Relaxed structures: Fm-3m Pt(100) on Cmcm Sr2Ta2O7(010)

6 cells of Pt(100) on 2 of Sr2Ta2O7(010), with [001] along [100]; the film is strained by +0.5% and −3.6% in the plane and +2.6% along its normal. The learned potential PET-MAD placed the film on the substrate, for up to three pairs of terminations. DFT then relaxed up to 6 Å on each side of the interface, with the rest of the substrate held and the rest of the film rigid, and the same atoms of each slab alone.

The interface (O56Pt36Sr16Ta16), relaxed in r2SCAN+rVV10:
124
Lattice="3.9549 0 0 0 11.3787 0 0 0 50.4" pbc="T T F"
O 1.979 2.858 6.595
O 1.978 5.657 6.607
O 1.979 8.547 6.595
O 1.978 11.347 6.607
Sr 0 4.257 7.1
Sr 0 9.946 7.1
Ta 1.979 1.418 7.714
Ta 1.979 7.107 7.714
O 0 1.422 8.077
O 0 7.112 8.077
O 1.977 0.03 9.444
O 1.975 2.824 9.435
O 1.977 5.72 9.444
O 1.975 8.513 9.435
Sr 0.005 1.424 10.68
Ta 1.982 4.268 10.668
Sr 0.005 7.113 10.68
Ta 1.982 9.958 10.668
O 0 4.267 10.877
O 0 9.956 10.877
O 1.977 0 12.158
O 1.977 2.845 12.158
O 1.977 5.689 12.158
O 1.977 8.534 12.158
O 0 1.422 13.439
O 0 7.112 13.439
Sr 0 4.267 13.613
Sr 0 9.956 13.613
Ta 1.977 1.422 13.655
Ta 1.977 7.112 13.655
O 1.977 2.893 14.863
O 1.977 5.641 14.863
O 1.977 8.582 14.863
O 1.977 11.331 14.863
O 0 4.267 16.222
O 0 9.956 16.222
Ta 1.977 4.267 16.509
Ta 1.977 9.956 16.509
O 1.977 2.907 17.78
O 1.977 5.627 17.78
O 1.977 8.596 17.78
O 1.977 11.317 17.78
Sr 0 1.422 17.946
Sr 0 7.112 17.946
Sr 1.977 4.267 19.962
Sr 1.977 9.956 19.962
O 0 0.062 20.128
O 0 2.783 20.128
O 0 5.751 20.128
O 0 8.472 20.128
Ta 0 1.422 21.4
Ta 0 7.112 21.4
O 1.977 1.422 21.686
O 1.977 7.112 21.686
O 0 0.048 23.045
O 0 2.796 23.045
O 0 5.737 23.045
O 0 8.486 23.045
Sr 1.977 1.422 24.295
Ta 0 4.267 24.254
Sr 1.977 7.112 24.295
Ta 0 9.956 24.254
O 1.977 4.267 24.469
O 1.977 9.956 24.469
O 0 0 25.75
O 0 2.845 25.75
O 0 5.689 25.75
O 0 8.534 25.75
O 1.977 1.424 27.026
O 1.977 7.113 27.053
Ta 0 1.424 27.234
Sr 1.977 4.27 27.215
Sr 1.977 9.957 27.217
Ta 0 7.114 27.253
O 3.954 5.602 28.416
O 0 8.617 28.424
O 0 2.841 28.496
O 0 11.376 28.487
O 1.977 4.133 29.825
O 1.977 10.097 29.826
Ta 3.954 4.274 30.131
Ta 3.954 9.965 30.134
Sr 1.976 1.435 30.989
O 3.954 5.75 31.146
O 3.954 8.496 31.16
Sr 1.977 7.123 31.365
O 3.954 2.936 31.477
O 3.954 11.312 31.47
Pt 3.951 3.326 33.632
Pt 3.951 10.932 33.632
Pt 1.974 1.439 33.988
Pt 1.974 5.234 33.977
Pt 3.951 7.128 33.984
Pt 1.974 9.024 33.977
Pt 3.95 1.439 35.84
Pt 1.973 3.314 35.849
Pt 1.973 10.943 35.849
Pt 3.95 5.148 35.853
Pt 1.973 7.129 35.925
Pt 3.95 9.109 35.853
Pt 1.972 1.439 37.836
Pt 1.972 5.212 37.85
Pt 3.949 3.32 37.879
Pt 3.95 7.128 37.855
Pt 1.972 9.045 37.85
Pt 3.949 10.937 37.879
Pt 3.947 1.44 39.868
Pt 1.97 3.336 39.868
Pt 3.947 5.232 39.868
Pt 1.97 7.129 39.868
Pt 3.947 9.025 39.868
Pt 1.97 10.922 39.868
Pt 1.968 1.44 41.879
Pt 3.945 3.336 41.879
Pt 1.968 5.233 41.879
Pt 3.945 7.129 41.879
Pt 1.968 9.026 41.879
Pt 3.945 10.922 41.879
Pt 3.943 1.44 43.84
Pt 1.966 3.337 43.84
Pt 3.943 5.233 43.84
Pt 1.966 7.13 43.84
Pt 3.943 9.026 43.84
Pt 1.966 10.923 43.84

The strained slab of Fm-3m Pt(100) alone (Pt36), relaxed in r2SCAN+rVV10:
36
Lattice="3.9549 0 0 0 11.3787 0 0 0 23.04" pbc="T T F"
Pt 1.97 1.442 6.555
Pt 3.947 3.339 6.555
Pt 1.97 5.235 6.555
Pt 3.948 7.131 6.555
Pt 1.97 9.028 6.555
Pt 3.948 10.924 6.555
Pt 3.949 1.442 8.516
Pt 1.971 3.338 8.516
Pt 3.949 5.235 8.516
Pt 1.971 7.131 8.516
Pt 3.949 9.028 8.516
Pt 1.971 10.924 8.516
Pt 1.973 1.442 10.509
Pt 3.95 3.338 10.51
Pt 1.973 5.235 10.51
Pt 3.95 7.131 10.51
Pt 1.973 9.028 10.509
Pt 3.951 10.924 10.509
Pt 3.952 1.442 12.521
Pt 1.975 3.338 12.521
Pt 3.952 5.234 12.521
Pt 1.975 7.131 12.521
Pt 3.952 9.027 12.521
Pt 1.975 10.924 12.521
Pt 1.972 1.442 14.532
Pt 3.95 3.338 14.532
Pt 1.972 5.235 14.532
Pt 3.95 7.131 14.532
Pt 1.972 9.028 14.532
Pt 3.95 10.924 14.532
Pt 3.948 1.443 16.493
Pt 1.97 3.339 16.493
Pt 3.948 5.236 16.493
Pt 1.97 7.132 16.493
Pt 3.948 9.028 16.493
Pt 1.97 10.925 16.493
